Relaxed structures: Fm-3m Al(111) on P42/nmc HfO2(101)

7 cells of Al(111) on 2 of HfO2(101), with [12-3] along [010]; the film is strained by −2.8% and −4.2% in the plane and +2.8% along its normal. The learned potential PET-MAD placed the film on the substrate, for up to three pairs of terminations. DFT then relaxed up to 6 Å on each side of the interface, with the rest of the substrate held and the rest of the film rigid, and the same atoms of each slab alone.

The interface (Al42Hf28O56), relaxed in r2SCAN+rVV10:
126
Lattice="-7.1284 0 0 -3.5642 -6.265 0 0 0 48" pbc="T T F"
O -5.362 -0.582 7.224
O -1.798 -0.582 7.224
O -7.128 -4.027 7.428
O -3.564 -4.027 7.428
Hf -8.917 -4.963 8.059
Hf -5.352 -4.963 8.059
Hf -7.116 -1.741 8.155
Hf -3.552 -1.741 8.155
O -5.343 -2.621 8.74
O -1.778 -2.621 8.74
O -7.134 -6.151 8.984
O -3.57 -6.151 8.984
O -8.915 -4.756 10.126
O -5.35 -4.756 10.126
O -7.126 -2.003 10.389
O -3.562 -2.003 10.389
Hf -7.127 -5.988 11.029
Hf -3.563 -5.988 11.029
Hf -5.347 -2.885 10.985
Hf -1.783 -2.885 10.985
O -5.346 -0.586 11.612
O -1.782 -0.586 11.612
O -7.128 -4.116 11.879
O -3.564 -4.116 11.879
O -5.346 -2.7 13.069
O -1.782 -2.7 13.069
O -7.129 -6.243 13.353
O -3.564 -6.243 13.353
Hf -7.128 -3.965 13.944
Hf -3.564 -3.965 13.944
Hf -5.346 -0.832 13.944
Hf -1.782 -0.832 13.944
O -8.911 -4.819 14.534
O -5.346 -4.819 14.534
O -7.128 -2.097 14.819
O -3.564 -2.097 14.819
O -5.346 -0.672 16
O -1.782 -0.672 16
O -7.128 -4.215 16.284
O -3.564 -4.215 16.284
Hf -8.911 -5.069 16.875
Hf -5.346 -5.069 16.875
Hf -7.129 -1.937 16.875
Hf -3.564 -1.937 16.875
O -5.346 -2.791 17.466
O -1.782 -2.791 17.466
O -7.128 -0.069 17.75
O -3.564 -0.069 17.75
O -8.911 -4.909 18.931
O -5.346 -4.909 18.931
O -7.128 -2.188 19.215
O -3.564 -2.188 19.215
Hf -7.128 -6.174 19.806
Hf -3.564 -6.174 19.806
Hf -5.346 -3.042 19.806
Hf -1.782 -3.042 19.806
O -5.346 -0.763 20.397
O -1.782 -0.763 20.397
O -7.128 -4.306 20.681
O -3.564 -4.306 20.681
O -5.295 -2.938 21.854
O -2.02 -2.8 21.856
O -7.046 -0.081 22.119
O -3.562 -0.181 22.256
Hf -3.525 -4.108 22.733
Hf -1.651 -0.974 22.686
Hf -6.996 -4.235 22.778
Hf -5.338 -1.083 22.809
O -5.256 -5.106 23.397
O -7.134 -2.305 23.408
O -8.848 -4.771 23.486
O -3.957 -2.395 23.879
O -1.779 -1.113 24.706
O -5.905 -0.595 24.718
O -6.921 -4.222 25.093
O -3.615 -4.452 25.473
Hf -7.107 -2.102 25.515
Hf -5.355 -5.544 25.733
Hf -8.715 -5.184 25.707
Hf -3.483 -2.314 25.89
O -3.675 -0.282 26.076
O -8.751 -3.119 26.465
O -5.408 -2.47 26.59
O -0.577 -0.569 26.796
Al -8.363 -3.295 28.426
Al -5.66 -2.386 28.465
Al -0.648 -0.577 28.618
Al -8.806 -5.934 28.843
Al -6.259 -5.012 28.787
Al -3.711 -4.156 28.99
Al -3.163 -1.477 29.028
Al -7.81 -4.717 31.146
Al -7.304 -2.048 31.112
Al -3.228 -5.647 31.211
Al -5.282 -3.816 31.186
Al -4.761 -1.16 31.243
Al -2.187 -0.23 31.234
Al -2.7 -2.951 31.265
Al -7.311 -6.216 33.574
Al -4.765 -5.321 33.574
Al -9.347 -4.426 33.574
Al -6.802 -3.531 33.574
Al -4.256 -2.636 33.574
Al -1.71 -1.741 33.574
Al -6.292 -0.846 33.574
Al -8.838 -5.918 35.935
Al -6.292 -5.023 35.935
Al -3.747 -4.128 35.935
Al -8.329 -3.233 35.935
Al -5.783 -2.338 35.935
Al -3.237 -1.443 35.935
Al -0.692 -0.548 35.935
Al -3.242 -5.617 38.299
Al -7.824 -4.722 38.299
Al -5.279 -3.827 38.299
Al -2.733 -2.932 38.299
Al -7.315 -2.037 38.299
Al -4.769 -1.142 38.299
Al -2.224 -0.247 38.299
Al -7.323 -6.207 40.675
Al -4.777 -5.312 40.675
Al -9.36 -4.417 40.675
Al -6.814 -3.522 40.675
Al -4.268 -2.627 40.675
Al -1.722 -1.732 40.675
Al -6.304 -0.837 40.675

The strained slab of Fm-3m Al(111) alone (Al42), relaxed in r2SCAN+rVV10:
42
Lattice="-7.1284 0 0 -3.5642 -6.265 0 0 0 25.6" pbc="T T F"
Al -8.828 -5.863 6.885
Al -6.282 -4.969 6.886
Al -3.737 -4.075 6.885
Al -8.319 -3.178 6.885
Al -5.774 -2.284 6.883
Al -3.229 -1.389 6.89
Al -0.68 -0.494 6.882
Al -3.229 -5.552 9.254
Al -7.812 -4.657 9.255
Al -5.264 -3.763 9.257
Al -2.719 -2.868 9.256
Al -7.301 -1.972 9.254
Al -4.757 -1.078 9.256
Al -2.209 -0.183 9.255
Al -7.313 -6.142 11.617
Al -4.767 -5.247 11.617
Al -9.35 -4.352 11.617
Al -6.804 -3.457 11.617
Al -4.258 -2.562 11.617
Al -1.712 -1.667 11.617
Al -6.295 -0.772 11.617
Al -8.841 -5.843 13.979
Al -6.295 -4.948 13.979
Al -3.749 -4.053 13.979
Al -8.332 -3.158 13.979
Al -5.786 -2.263 13.979
Al -3.24 -1.368 13.979
Al -0.694 -0.473 13.979
Al -3.244 -5.543 16.343
Al -7.827 -4.648 16.343
Al -5.281 -3.753 16.343
Al -2.735 -2.858 16.343
Al -7.318 -1.963 16.343
Al -4.772 -1.068 16.343
Al -2.226 -0.173 16.343
Al -7.325 -6.133 18.718
Al -4.779 -5.238 18.718
Al -9.362 -4.343 18.718
Al -6.816 -3.448 18.718
Al -4.27 -2.553 18.718
Al -1.724 -1.658 18.718
Al -6.307 -0.763 18.718
